Relaxed point defects in Dy3La3Cu2Si2S14 (P3)

Each is one defect in a periodic cell, named by the atoms that it adds and removes. Nearby atoms may have rearranged, and its site needn't be the most stable one. Unless it was free, the lattice is the bulk crystal's, which may come from another functional.

S in place of one Si atom (Cu4Dy6La6S29Si3, charge +2), loosely relaxed in r2SCAN+rVV10:
48
Lattice="10.0731 0 0 5.0365 8.7235 0 0 0 11.4809" pbc="T T T"
S 10.077 5.823 0.093
S 4.715 0.941 0.257
S 6.91 3.616 0.3
S 3.497 4.169 0.27
Si 5.039 2.906 1.044
Dy 9.521 3.011 1.359
Dy 12.767 6.73 1.36
Dy 7.926 7.701 1.355
S 7.978 0.726 1.554
S 1.676 1.456 1.562
S 5.464 6.556 1.553
Cu 10.07 0.007 1.653
S 11.544 4.635 2.858
S 8.309 5.13 2.872
S 10.346 7.676 2.867
S 5.03 2.904 3.125
S 10.065 5.817 3.728
La 7.106 1.119 4.38
La 2.451 2.019 4.38
La 5.557 5.601 4.378
S 9.699 2.23 4.47
S 13.346 7.269 4.461
S 7.159 7.933 4.465
Cu 5.029 8.709 4.508
S 10.059 5.817 5.735
S 4.708 0.955 5.948
S 6.904 3.602 5.985
S 3.511 4.177 5.962
Si 5.039 2.908 6.751
Dy 9.509 3.006 7.227
Dy 12.784 6.725 7.222
Dy 7.934 7.715 7.228
S 7.995 0.745 7.292
S 1.691 1.433 7.301
S 5.441 6.557 7.29
Cu 10.075 0.007 7.375
S 11.584 4.609 8.565
S 8.271 5.124 8.58
S 10.375 7.731 8.554
S 5.033 2.908 8.846
Si 10.079 5.826 9.47
La 7.061 1.081 10.065
La 2.448 2.067 10.062
La 5.606 5.583 10.07
S 9.675 2.213 10.181
S 13.382 7.264 10.183
S 7.159 7.963 10.173
Cu 5.036 8.715 10.237

S in place of one Si atom (Cu4Dy6La6S29Si3, charge +1, atomic moments summing to 0.7 μB), loosely relaxed in r2SCAN+rVV10:
48
Lattice="10.0731 0 0 5.0365 8.7235 0 0 0 11.4809" pbc="T T T"
S 10.074 5.82 0.114
S 4.712 0.957 0.21
S 3.506 4.176 0.225
S 6.912 3.618 0.271
Si 5.041 2.913 1.01
Dy 9.559 3.041 1.398
Dy 12.716 6.737 1.395
Dy 7.949 7.666 1.396
S 7.998 0.751 1.543
S 5.439 6.549 1.55
Cu 0.002 0 1.641
S 1.697 1.423 1.551
S 11.638 4.555 2.812
S 10.361 7.81 2.806
S 8.264 5.102 2.868
S 5.034 2.913 3.095
S 10.08 5.828 3.802
La 7.095 1.119 4.34
La 2.46 2.019 4.342
La 5.553 5.599 4.352
S 9.707 2.224 4.47
S 13.333 7.273 4.466
S 7.153 7.926 4.458
Cu 15.097 8.706 4.508
S 4.705 0.949 5.938
S 10.025 5.801 5.891
S 6.903 3.602 5.973
S 3.506 4.174 5.951
Si 5.037 2.906 6.731
Dy 9.527 3.03 7.216
Dy 12.74 6.733 7.211
Dy 7.939 7.675 7.217
S 7.994 0.756 7.292
S 1.696 1.423 7.298
S 5.423 6.553 7.293
Cu 10.07 0.006 7.374
S 11.593 4.611 8.603
S 8.26 5.1 8.63
S 10.358 7.742 8.599
S 5.034 2.908 8.823
Si 10.073 5.822 9.493
La 7.074 1.1 10.071
La 2.456 2.058 10.065
La 5.595 5.584 10.076
S 9.69 2.216 10.186
S 13.372 7.272 10.184
S 7.157 7.951 10.174
Cu 5.037 8.715 10.238

La in place of one S atom (Cu4Dy6La7S27Si4, charge +1, atomic moments summing to 1.2 μB), loosely relaxed in r2SCAN+rVV10:
48
Lattice="10.0731 0 0 5.0365 8.7235 0 0 0 11.4809" pbc="T T T"
S 6.918 3.672 0.134
S 3.453 4.085 0.13
S 4.747 0.959 0.21
S 10.06 5.868 0.187
Si 5.077 2.971 0.906
Dy 7.689 7.091 1.321
Dy 9.667 2.985 1.422
Dy 12.638 6.559 1.376
S 7.895 0.735 1.628
S 1.707 1.174 1.576
S 5.203 6.403 1.558
Cu 15 8.621 1.709
S 11.593 4.491 2.86
La 10.157 8.669 2.919
S 5.085 2.971 3.017
S 8.166 4.726 2.994
Si 9.983 5.773 3.659
La 2.557 2.044 4.304
La 5.474 5.62 4.339
S 7.27 7.842 4.335
S 13.187 7.447 4.417
La 7.408 1.617 4.464
Cu 5.081 8.685 4.478
S 9.963 2.235 4.613
S 4.879 0.955 5.827
S 10.088 5.731 5.848
S 3.495 4.17 5.952
S 6.901 3.827 6.128
Si 5.062 2.934 6.696
Dy 12.588 6.833 7.117
Dy 7.995 7.491 7.117
S 5.359 6.601 7.209
Cu 0.047 0.05 7.35
S 8.071 0.879 7.321
S 1.847 1.335 7.299
Dy 9.735 3.141 7.288
S 10.321 7.788 8.633
S 11.66 4.662 8.707
S 8.295 5.074 8.701
S 4.99 2.789 8.774
Si 10.088 5.858 9.534
La 5.451 5.52 9.919
La 7.12 1.132 10.058
La 2.475 1.888 10.062
S 9.752 2.196 10.233
S 13.322 7.288 10.183
S 7.087 7.798 10.191
Cu 5.016 8.677 10.295

La in place of one S atom (Cu4Dy6La7S27Si4, charge +3), loosely relaxed in r2SCAN+rVV10:
48
Lattice="10.0731 0 0 5.0365 8.7235 0 0 0 11.4809" pbc="T T T"
S 6.895 3.498 0.129
S 3.525 3.976 0.141
S 10.025 5.868 0.157
S 4.725 0.734 0.413
Si 5.084 2.79 0.963
Dy 12.799 6.434 1.047
Dy 9.6 3.022 1.273
Dy 7.732 7.373 1.363
S 5.306 6.412 1.506
S 7.839 0.577 1.638
S 1.601 1.278 1.581
Cu 14.976 8.615 1.731
S 11.492 4.685 2.79
S 7.991 4.579 2.969
S 5.093 2.826 3.064
La 10.587 8.367 3.415
Si 9.701 5.66 3.526
La 2.562 2.072 4.288
La 5.405 5.663 4.332
S 7.237 7.902 4.284
Cu 0.065 0.098 4.529
La 7.492 1.832 4.5
S 13.227 7.591 4.502
S 10.022 2.394 4.751
S 10.068 6.166 5.598
S 4.887 1.014 5.85
S 3.437 4.213 5.942
S 6.846 3.929 6.166
Si 5.024 3.004 6.705
Dy 7.972 7.528 7.079
S 5.363 6.631 7.194
Dy 12.634 6.851 7.156
S 8.056 0.905 7.336
S 1.872 1.319 7.319
Cu 0.04 0.069 7.37
Dy 9.755 3.041 7.446
S 8.307 5.085 8.632
S 10.306 7.795 8.594
S 11.649 4.666 8.69
S 4.971 2.768 8.778
Si 10.077 5.872 9.5
La 5.556 5.448 9.898
S 13.37 7.213 10.041
La 7.056 1.031 10.056
La 2.498 1.821 10.075
S 9.733 2.13 10.191
S 7.103 7.773 10.217
Cu 5.028 8.62 10.273

La in place of one S atom (Cu4Dy6La7S27Si4, charge +5), loosely relaxed in r2SCAN+rVV10:
48
Lattice="10.0731 0 0 5.0365 8.7235 0 0 0 11.4809" pbc="T T T"
S 3.536 4.01 0.101
S 6.91 3.473 0.174
S 10.038 6.117 0.195
S 4.555 0.853 0.415
Dy 12.83 6.432 0.911
Si 5.057 2.843 1.002
Dy 9.619 3.488 0.997
Dy 7.467 7.888 1.171
S 5.307 6.527 1.51
S 1.256 1.488 1.627
S 7.43 0.252 1.701
Cu 9.649 0.017 1.773
S 11.609 4.751 2.881
S 8.255 4.849 2.986
S 5.136 2.994 3.077
La 10.462 7.552 3.482
Si 9.943 4.511 4.188
S 7.351 7.953 4.21
La 2.683 2.082 4.264
La 5.499 5.631 4.336
La 7.437 1.68 4.366
Cu 5.158 8.66 4.465
S 13.239 7.548 4.573
S 10.033 2.494 4.871
S 4.948 0.917 5.724
S 10.106 5.861 5.81
S 3.55 4.163 5.958
S 6.961 3.828 6.109
Si 5.129 2.915 6.673
Dy 7.956 7.623 7.144
S 1.86 1.386 7.21
S 5.447 6.626 7.165
Dy 12.74 6.825 7.222
Cu 0.063 0.084 7.267
S 8.066 0.87 7.301
Dy 9.609 3.1 7.54
S 10.347 7.832 8.541
S 5.046 2.761 8.749
S 8.299 5.169 8.745
S 11.633 4.687 8.762
Si 10.1 5.965 9.515
La 2.48 1.97 9.932
La 5.615 5.461 9.912
S 13.422 7.23 9.971
La 7.001 1.005 10.092
S 9.667 2.167 10.142
S 7.08 7.908 10.057
Cu 15.078 8.69 10.187

La in place of one S atom (Cu4Dy6La7S27Si4, charge -1), loosely relaxed in r2SCAN+rVV10:
48
Lattice="10.0731 0 0 5.0365 8.7235 0 0 0 11.4809" pbc="T T T"
S 3.467 4.079 0.148
S 4.662 0.913 0.242
S 6.904 3.585 0.151
S 10.05 5.978 0.2
Si 5.051 2.915 0.93
Dy 7.699 7.301 1.316
S 1.625 1.201 1.51
Dy 9.588 2.928 1.463
S 5.249 6.381 1.544
Dy 12.654 6.52 1.47
S 7.853 0.673 1.634
Cu 14.964 8.59 1.677
S 11.589 4.414 2.838
S 5.075 2.976 3.034
S 8.182 4.711 3.006
La 10.16 8.639 2.973
Si 10.029 5.786 3.596
La 2.583 2.035 4.293
La 5.548 5.624 4.324
S 7.322 7.838 4.319
S 13.235 7.418 4.424
La 7.387 1.659 4.481
S 9.968 2.18 4.537
Cu 5.111 8.659 4.469
S 10.142 5.718 5.821
S 4.871 0.968 5.857
S 3.529 4.186 5.954
S 6.919 3.84 6.188
Si 5.071 2.941 6.719
Dy 12.627 6.806 7.102
Dy 7.994 7.549 7.098
Dy 9.699 3.141 7.239
S 5.381 6.596 7.231
Cu 0.043 0.045 7.337
S 8.063 0.86 7.329
S 1.812 1.382 7.274
S 10.35 7.785 8.595
S 11.644 4.654 8.714
S 8.306 5.114 8.696
S 4.987 2.805 8.806
Si 10.094 5.885 9.55
La 5.515 5.545 10.004
La 7.073 1.064 10.097
La 2.421 1.946 10.063
S 7.097 7.869 10.109
S 9.684 2.209 10.21
S 13.343 7.259 10.181
Cu 15.073 8.691 10.247

La in place of one S atom (Cu4Dy6La7S27Si4, charge -3), loosely relaxed in r2SCAN+rVV10:
48
Lattice="10.0731 0 0 5.0365 8.7235 0 0 0 11.4809" pbc="T T T"
S 9.954 5.787 0.134
S 4.552 0.823 0.207
S 6.886 3.53 0.241
Si 5.169 2.708 1.124
Dy 9.418 2.999 1.211
Dy 12.673 6.675 1.361
S 8.048 0.661 1.487
S 5.365 6.601 1.549
Cu 0.306 0.273 1.567
La 2.538 2.605 1.647
Dy 7.938 7.657 1.55
S 8.286 5.037 2.905
S 10.366 7.758 2.877
S 5.197 2.757 3.249
S 11.682 4.707 3.166
Si 10.026 5.875 3.783
La 5.583 5.499 4.303
La 7.13 1.014 4.373
La 2.458 1.823 4.44
Cu 5.073 8.652 4.396
S 9.689 2.155 4.474
S 13.405 7.213 4.464
S 7.161 7.77 4.517
S 9.997 5.912 5.883
S 6.919 3.553 6.007
S 3.534 4.091 5.974
S 4.735 0.879 6.061
Si 5.058 2.857 6.773
S 1.614 1.346 7.219
Dy 9.443 2.975 7.208
Dy 12.675 6.682 7.173
S 7.93 0.671 7.274
S 5.377 6.476 7.3
Dy 7.922 7.572 7.254
Cu 15.039 8.646 7.331
S 11.465 4.574 8.499
S 8.184 5.074 8.67
S 10.333 7.688 8.662
S 5.047 2.904 8.857
Si 10.008 5.772 9.52
La 2.343 2.119 9.88
S 9.538 2.23 10
La 6.993 1.037 10.103
La 5.545 5.615 10.136
S 13.37 7.35 10.111
S 7.131 7.966 10.12
Cu 10.082 0.068 10.305
S 3.148 4.51 11.267

La in place of one S atom (Cu4Dy6La7S27Si4, charge +2, atomic moments summing to 0.6 μB), loosely relaxed in r2SCAN+rVV10:
48
Lattice="10.0731 0 0 5.0365 8.7235 0 0 0 11.4809" pbc="T T T"
S 6.909 3.581 0.119
S 3.502 4.034 0.129
S 10.054 5.85 0.157
S 4.74 0.821 0.374
Si 5.088 2.878 0.936
Dy 9.613 2.956 1.313
Dy 12.677 6.481 1.285
Dy 7.719 7.189 1.352
S 5.239 6.395 1.54
S 1.651 1.174 1.602
S 7.849 0.671 1.661
Cu 14.964 8.598 1.757
S 11.593 4.432 2.783
S 5.094 2.918 3.041
S 8.153 4.676 2.96
La 10.267 8.553 3.238
Si 9.986 5.704 3.452
La 2.535 2.084 4.341
La 5.444 5.655 4.33
S 7.245 7.9 4.311
S 13.192 7.528 4.39
Cu 0.035 0.045 4.506
La 7.462 1.77 4.49
S 9.999 2.328 4.758
S 10.126 6.168 5.582
S 4.892 1.027 5.845
S 3.456 4.224 5.944
S 6.874 3.925 6.156
Si 5.043 3.007 6.692
Dy 12.585 6.85 7.079
Dy 7.979 7.496 7.078
S 5.343 6.62 7.2
S 8.047 0.878 7.342
S 1.865 1.306 7.337
Cu 0.032 0.057 7.379
Dy 9.736 3.047 7.412
S 10.308 7.79 8.604
S 11.658 4.667 8.669
S 8.307 5.077 8.655
S 4.982 2.788 8.766
Si 10.092 5.86 9.503
La 5.489 5.48 9.909
La 7.066 1.053 10.075
La 2.51 1.825 10.088
S 9.744 2.142 10.186
S 13.33 7.235 10.165
S 7.092 7.767 10.219
Cu 5.018 8.625 10.29

La in place of one S atom (Cu4Dy6La7S27Si4, charge +4, atomic moments summing to 0.5 μB), loosely relaxed in r2SCAN+rVV10:
48
Lattice="10.0731 0 0 5.0365 8.7235 0 0 0 11.4809" pbc="T T T"
S 3.522 4.05 0.095
S 6.891 3.499 0.154
S 10.031 6.073 0.207
S 4.584 0.863 0.375
Si 5.039 2.86 0.978
Dy 9.605 3.417 1.029
Dy 12.829 6.491 0.996
Dy 7.533 7.855 1.187
S 5.335 6.539 1.507
S 7.529 0.351 1.642
S 1.352 1.486 1.585
Cu 9.728 0.039 1.739
S 11.583 4.743 2.868
S 8.168 4.674 2.989
S 5.076 3.003 3.054
La 10.557 7.604 3.592
Si 9.905 4.54 4.156
S 7.349 7.937 4.212
La 7.396 1.69 4.299
La 2.661 2.076 4.283
La 5.509 5.642 4.335
Cu 0.125 0.006 4.449
S 13.29 7.508 4.558
S 10.017 2.46 4.828
S 4.93 0.934 5.755
S 10.062 5.798 5.845
S 3.551 4.17 5.958
S 6.955 3.827 6.108
Si 5.13 2.92 6.676
Dy 7.956 7.622 7.144
S 1.849 1.385 7.228
S 5.448 6.626 7.183
Dy 12.747 6.823 7.226
Cu 0.055 0.082 7.281
S 8.057 0.861 7.301
Dy 9.599 3.105 7.489
S 10.34 7.81 8.552
S 5.036 2.78 8.754
S 11.622 4.679 8.756
S 8.285 5.156 8.751
Si 10.086 5.942 9.532
La 5.597 5.484 9.931
La 2.475 1.981 9.956
S 13.405 7.229 9.992
La 7.005 1.01 10.083
S 9.665 2.173 10.126
S 7.082 7.916 10.07
Cu 15.071 8.692 10.188

La in place of one S atom (Cu4Dy6La7S27Si4, charge -2, atomic moments summing to 0.6 μB), loosely relaxed in r2SCAN+rVV10:
48
Lattice="10.0731 0 0 5.0365 8.7235 0 0 0 11.4809" pbc="T T T"
S 9.954 5.776 0.134
S 4.579 0.834 0.207
S 6.923 3.546 0.225
Si 5.217 2.726 1.103
Dy 9.436 3.028 1.273
Dy 12.642 6.683 1.347
S 8.059 0.67 1.491
Dy 7.932 7.618 1.514
Cu 0.312 0.274 1.573
S 5.347 6.604 1.55
La 2.606 2.601 1.678
S 8.25 5.041 2.918
S 10.348 7.755 2.874
S 11.63 4.694 3.115
S 5.179 2.769 3.238
Si 10.004 5.874 3.783
La 5.558 5.514 4.308
La 7.118 1.02 4.353
Cu 5.058 8.64 4.416
La 2.463 1.809 4.495
S 9.695 2.146 4.456
S 13.375 7.219 4.485
S 7.149 7.771 4.508
S 9.994 5.892 5.88
S 6.923 3.559 5.989
S 3.53 4.088 5.976
S 4.744 0.872 6.06
Si 5.067 2.857 6.762
S 1.614 1.337 7.234
Dy 9.454 3.002 7.186
Dy 12.665 6.695 7.19
Dy 7.916 7.544 7.239
S 7.935 0.693 7.273
S 5.365 6.477 7.306
Cu 15.035 8.648 7.335
S 11.469 4.574 8.493
S 8.178 5.062 8.673
S 10.32 7.685 8.664
S 5.068 2.915 8.849
Si 10.004 5.763 9.516
La 2.39 2.12 9.864
S 9.582 2.228 10.025
La 7.012 1.042 10.099
La 5.533 5.616 10.142
S 13.361 7.35 10.107
S 7.132 7.961 10.147
Cu 10.082 0.055 10.295
S 3.126 4.501 11.261

La in place of one Cu atom (Cu3Dy6La7S28Si4, charge +2), loosely relaxed in r2SCAN+rVV10:
48
Lattice="10.0731 0 0 5.0365 8.7235 0 0 0 11.4809" pbc="T T T"
S 4.715 0.938 0.13
S 3.495 4.166 0.143
S 10.076 5.82 0.117
S 6.907 3.613 0.17
Si 5.038 2.902 0.869
Dy 9.568 3.108 1.404
Dy 12.657 6.731 1.395
Dy 7.984 7.604 1.403
Cu 10.071 0.01 1.643
S 8.009 0.784 1.558
S 1.716 1.391 1.568
S 5.389 6.558 1.552
S 11.591 4.602 2.827
S 8.261 5.111 2.828
S 10.365 7.748 2.832
S 5.027 2.901 2.977
Si 10.073 5.821 3.72
La 6.955 1.131 4.218
La 2.533 2.139 4.218
La 5.618 5.461 4.208
S 9.648 2.52 4.417
S 13.125 7.077 4.423
S 7.437 7.815 4.42
La 5.033 8.711 5.231
S 10.069 5.813 5.848
S 4.678 0.966 5.889
S 6.905 3.578 5.936
S 3.536 4.186 5.907
Si 5.037 2.904 6.713
S 8.045 0.748 7.219
S 1.659 1.385 7.226
Dy 9.555 3.217 7.157
S 5.411 6.594 7.222
Dy 12.567 6.663 7.152
Dy 8.087 7.544 7.15
Cu 10.069 0 8.057
S 11.595 4.588 8.632
S 10.378 7.75 8.624
S 8.251 5.109 8.657
S 5.028 2.898 8.787
Si 10.078 5.821 9.509
La 7.096 1.119 10.027
La 2.459 2.016 10.026
La 5.558 5.588 10.027
S 9.714 2.208 10.202
S 13.353 7.286 10.194
S 7.144 7.922 10.189
Cu 5.033 8.704 10.494

La in place of one Cu atom (Cu3Dy6La7S28Si4, charge +1, atomic moments summing to 0.6 μB), relaxed in r2SCAN+rVV10:
48
Lattice="10.0731 0 0 5.0365 8.7235 0 0 0 11.4809" pbc="T T T"
S 4.713 0.941 0.132
S 3.498 4.166 0.142
S 10.071 5.816 0.101
S 6.908 3.607 0.167
Si 5.038 2.903 0.885
Dy 9.552 3.094 1.426
Dy 12.663 6.722 1.395
Dy 7.984 7.597 1.417
S 5.391 6.552 1.543
S 8.009 0.765 1.55
S 1.716 1.39 1.573
Cu 0.001 0.003 1.655
S 11.589 4.599 2.822
S 8.252 5.111 2.817
S 10.373 7.736 2.813
S 5.046 2.915 2.984
Si 10.063 5.817 3.707
La 6.972 1.098 4.237
La 2.557 2.136 4.216
La 5.594 5.528 4.241
S 9.633 2.533 4.364
S 13.121 7.094 4.423
S 7.463 7.822 4.38
La 0.025 0.025 5.285
S 10.063 5.81 5.835
S 4.674 0.964 5.9
S 6.904 3.582 5.923
S 3.525 4.181 5.917
Si 5.044 2.91 6.701
Dy 9.565 3.186 7.102
Dy 12.554 6.676 7.118
Dy 8.08 7.56 7.109
S 8.045 0.743 7.244
S 1.675 1.383 7.27
S 5.406 6.591 7.252
Cu 0 -0.001 8.104
S 11.585 4.588 8.614
S 8.249 5.102 8.628
S 10.366 7.749 8.615
S 5.03 2.898 8.781
Si 10.066 5.816 9.493
La 7.095 1.119 10.026
La 2.457 2.017 10.03
La 5.565 5.586 10.027
S 9.712 2.208 10.223
S 13.351 7.281 10.194
S 7.142 7.922 10.21
Cu 5.028 8.703 10.523

Dy in place of one S atom (Cu4Dy7La6S27Si4, charge +1, atomic moments summing to 1.5 μB), loosely relaxed in r2SCAN+rVV10:
48
Lattice="10.0731 0 0 5.0365 8.7235 0 0 0 11.4809" pbc="T T T"
S 6.903 3.606 0.148
S 3.473 4.074 0.163
S 10.041 5.896 0.182
S 4.692 0.895 0.267
Si 5.066 2.917 0.933
Dy 7.684 7.332 1.33
Dy 9.595 3.06 1.437
Dy 12.634 6.579 1.42
S 1.605 1.253 1.546
S 5.233 6.438 1.541
S 7.8 0.687 1.656
Cu 14.934 8.655 1.704
S 11.569 4.54 2.866
Dy 10.137 8.689 2.871
S 5.126 2.881 3.039
S 8.197 4.899 2.957
Si 10.028 5.903 3.676
La 2.54 2.07 4.273
La 5.558 5.606 4.33
S 7.31 7.89 4.314
La 7.415 1.463 4.498
S 13.295 7.394 4.451
Cu 5.136 8.692 4.475
S 9.924 2.248 4.579
S 4.853 0.897 5.775
S 3.543 4.154 5.936
S 10.103 5.755 5.857
S 6.93 3.744 6.11
Si 5.073 2.879 6.684
Dy 12.635 6.785 7.144
Dy 8.019 7.533 7.121
S 5.415 6.582 7.203
Cu 0.06 0.034 7.337
S 8.072 0.827 7.333
S 1.831 1.361 7.28
Dy 9.703 3.127 7.284
S 10.34 7.781 8.627
S 11.65 4.637 8.714
S 8.293 5.087 8.698
S 4.991 2.752 8.77
Si 10.089 5.859 9.534
La 5.48 5.51 9.93
La 7.09 1.068 10.081
La 2.433 1.913 10.064
S 9.702 2.194 10.233
S 13.332 7.247 10.193
S 7.073 7.828 10.168
Cu 15.066 8.679 10.277

Dy in place of one S atom (Cu4Dy7La6S27Si4, charge +3), loosely relaxed in r2SCAN+rVV10:
48
Lattice="10.0731 0 0 5.0365 8.7235 0 0 0 11.4809" pbc="T T T"
S 3.654 4.096 0.124
S 4.781 0.866 0.223
S 6.971 3.545 0.223
Si 5.144 2.803 1.004
S 1.635 1.551 1.509
Cu 0.027 0.027 1.648
S 7.948 0.679 1.611
S 5.465 6.56 1.566
Dy 7.892 7.807 1.574
Dy 12.925 6.808 1.683
Dy 9.249 2.845 1.919
S 11.462 4.63 2.599
S 8.216 5.2 2.796
S 10.361 7.76 2.796
S 5.045 2.915 3.069
Si 10.028 5.873 3.675
La 2.444 2.129 4.313
La 5.601 5.592 4.347
La 6.994 1.034 4.425
S 7.141 8.011 4.378
S 9.642 2.214 4.512
S 13.361 7.254 4.463
Cu 15.084 8.721 4.488
S 10.126 5.776 5.774
S 4.628 1.003 5.898
S 6.917 3.597 5.926
S 3.503 4.221 5.95
Si 5.043 2.943 6.684
Dy 7.967 7.611 7.016
S 1.686 1.435 7.249
Dy 9.528 3.144 7.195
Dy 12.71 6.766 7.198
S 8.011 0.791 7.315
S 5.407 6.591 7.276
Cu 10.075 0.034 7.415
S 8.219 5.191 8.548
S 10.265 7.949 8.537
S 11.532 4.717 8.644
S 5.155 2.933 8.776
Si 9.843 6.149 9.604
La 2.78 1.707 9.823
La 5.629 5.562 10.023
La 7.132 1.086 10.052
S 9.831 2.234 10.313
S 13.332 7.233 10.302
S 7.184 7.843 10.334
Cu 5.058 8.678 10.412
Dy 11.171 4.317 11.186

Dy in place of one S atom (Cu4Dy7La6S27Si4, charge +5), loosely relaxed in r2SCAN+rVV10:
48
Lattice="10.0731 0 0 5.0365 8.7235 0 0 0 11.4809" pbc="T T T"
S 6.874 3.64 0.172
S 3.503 4.179 0.205
S 10.049 6.025 0.251
S 4.703 0.916 0.362
Si 5.046 2.941 0.985
Dy 7.737 7.781 1.046
Dy 9.485 3.147 1.138
Dy 12.855 6.715 1.241
S 1.589 1.493 1.517
S 5.426 6.581 1.527
S 7.941 0.794 1.582
Cu 10.001 0.039 1.683
S 11.588 4.683 2.894
S 8.314 5.108 3.019
S 5.109 2.995 3.079
Dy 9.899 7.333 4.079
La 2.619 2.106 4.243
Si 9.96 4.424 4.154
La 5.497 5.608 4.342
S 7.267 7.983 4.314
La 7.258 1.5 4.35
S 13.081 7.424 4.381
Cu 5.017 8.617 4.469
S 9.88 2.374 4.713
S 4.816 0.854 5.767
S 3.514 4.165 5.95
S 10.082 5.62 5.961
S 6.92 3.755 6.062
Si 5.077 2.936 6.693
Cu 10.077 0.091 7.244
S 5.38 6.631 7.172
S 8.007 0.836 7.258
S 1.762 1.452 7.25
Dy 12.702 6.819 7.263
Dy 7.872 7.694 7.347
Dy 9.573 3.1 7.506
S 10.339 7.812 8.589
S 5.005 2.799 8.758
S 11.621 4.7 8.77
S 8.263 5.172 8.782
Si 10.081 5.944 9.592
La 2.461 2.097 10.033
La 5.527 5.534 9.955
S 7.056 7.984 10.028
La 7.017 1.096 10.064
S 9.665 2.23 10.125
S 13.361 7.294 10.121
Cu 10.014 0.023 10.184

Dy in place of one S atom (Cu4Dy7La6S27Si4, charge -1), loosely relaxed in r2SCAN+rVV10:
48
Lattice="10.0731 0 0 5.0365 8.7235 0 0 0 11.4809" pbc="T T T"
S 6.899 3.559 0.166
S 3.479 4.068 0.173
S 10.045 5.967 0.179
S 4.649 0.876 0.282
Si 5.05 2.883 0.949
Dy 7.717 7.419 1.341
S 1.562 1.249 1.502
Dy 9.548 2.987 1.502
S 5.261 6.406 1.53
Dy 12.636 6.557 1.496
S 7.784 0.654 1.65
Cu 14.916 8.612 1.671
S 11.565 4.494 2.862
Dy 10.144 8.672 2.91
S 8.205 4.862 2.977
S 5.1 2.895 3.053
Si 10.047 5.925 3.63
La 2.552 2.066 4.271
La 5.594 5.618 4.313
S 7.355 7.878 4.307
La 7.37 1.508 4.481
S 9.915 2.215 4.509
S 13.313 7.389 4.456
Cu 5.152 8.683 4.462
S 4.844 0.915 5.804
S 10.139 5.749 5.838
S 3.562 4.168 5.944
S 6.938 3.77 6.155
Si 5.077 2.886 6.7
Dy 12.659 6.78 7.13
Dy 8.012 7.561 7.1
Dy 9.688 3.131 7.232
S 5.417 6.581 7.227
Cu 0.055 0.035 7.33
S 8.064 0.827 7.337
S 1.809 1.389 7.265
S 10.357 7.784 8.598
S 11.644 4.638 8.712
S 8.303 5.107 8.689
S 4.995 2.769 8.796
Si 10.094 5.879 9.538
La 5.526 5.533 9.993
La 7.061 1.028 10.114
La 2.402 1.946 10.066
S 7.09 7.87 10.112
S 9.662 2.201 10.218
S 13.347 7.233 10.191
Cu 15.064 8.684 10.249

Dy in place of one S atom (Cu4Dy7La6S27Si4, charge -3, atomic moments summing to 1.4 μB), loosely relaxed in r2SCAN+rVV10:
48
Lattice="10.0731 0 0 5.0365 8.7235 0 0 0 11.4809" pbc="T T T"
S 3.471 4.057 0.19
S 10.115 6.168 0.238
S 4.667 0.884 0.271
S 6.885 3.587 0.254
Si 5.035 2.875 0.983
Dy 12.696 6.509 1.385
S 5.301 6.408 1.529
Dy 7.784 7.472 1.495
S 7.889 0.705 1.641
S 1.606 1.295 1.586
Dy 9.537 2.95 1.648
Cu 14.984 8.607 1.677
Dy 10.527 8.615 2.813
S 11.592 4.465 2.879
S 8.223 4.991 2.937
S 5.061 2.834 3.1
Si 10.105 5.92 3.648
La 5.353 5.576 4.307
La 2.577 1.878 4.391
S 13.018 7.432 4.383
S 6.889 7.833 4.353
S 9.821 2.224 4.539
Cu 14.884 8.702 4.478
La 7.099 1.643 4.882
S 4.71 0.117 5.371
S 10.173 5.58 5.869
S 3.51 4.183 6
S 7.11 4.274 6.154
Si 5.28 3.068 6.67
Dy 8.057 7.196 6.843
Dy 12.553 6.827 7.073
S 1.828 1.393 7.298
Dy 9.685 3.175 7.269
S 5.246 6.666 7.296
Cu 10.099 0.119 7.41
S 8.029 0.942 7.456
S 10.28 7.829 8.552
S 5.045 2.938 8.826
S 11.644 4.717 8.753
S 8.321 5.095 8.839
Si 10.109 5.968 9.598
La 2.46 1.936 10.048
La 5.512 5.568 10.037
La 7.064 1.123 10.138
S 13.329 7.301 10.21
S 9.719 2.239 10.311
S 7.079 7.886 10.266
Cu 15.071 8.721 10.323

Dy in place of one S atom (Cu4Dy7La6S27Si4, charge +2, atomic moments summing to 0.8 μB), loosely relaxed in r2SCAN+rVV10:
48
Lattice="10.0731 0 0 5.0365 8.7235 0 0 0 11.4809" pbc="T T T"
S 3.491 4.061 0.129
S 6.913 3.58 0.169
S 10.057 5.897 0.188
S 4.665 0.882 0.293
Si 5.066 2.91 0.934
Dy 12.703 6.484 1.325
Dy 7.681 7.319 1.293
Dy 9.613 3.101 1.415
S 5.245 6.443 1.545
S 1.58 1.257 1.585
S 7.697 0.551 1.667
Cu 14.897 8.659 1.736
S 11.594 4.536 2.848
Dy 5.092 0.036 2.899
S 8.23 4.953 2.943
S 5.099 2.864 3.044
Si 10.08 5.903 3.664
La 2.485 2.125 4.34
La 5.581 5.619 4.342
S 7.314 7.94 4.291
La 7.407 1.444 4.539
S 13.307 7.382 4.455
Cu 5.125 8.714 4.484
S 9.897 2.282 4.59
S 4.825 0.904 5.765
S 10.116 5.796 5.831
S 3.558 4.181 5.946
S 6.936 3.751 6.107
Si 5.082 2.889 6.684
Dy 12.639 6.786 7.144
Dy 8.023 7.546 7.112
S 5.433 6.59 7.2
Cu 0.053 0.035 7.336
S 1.815 1.373 7.28
Dy 9.671 3.126 7.303
S 8.064 0.823 7.356
S 10.342 7.783 8.631
S 11.641 4.631 8.707
S 8.302 5.095 8.699
S 4.995 2.73 8.764
Si 10.098 5.863 9.533
La 5.522 5.485 9.912
La 7.077 1.039 10.095
La 2.426 1.913 10.053
S 9.692 2.179 10.247
S 13.356 7.219 10.153
S 7.081 7.831 10.154
Cu 15.071 8.667 10.28
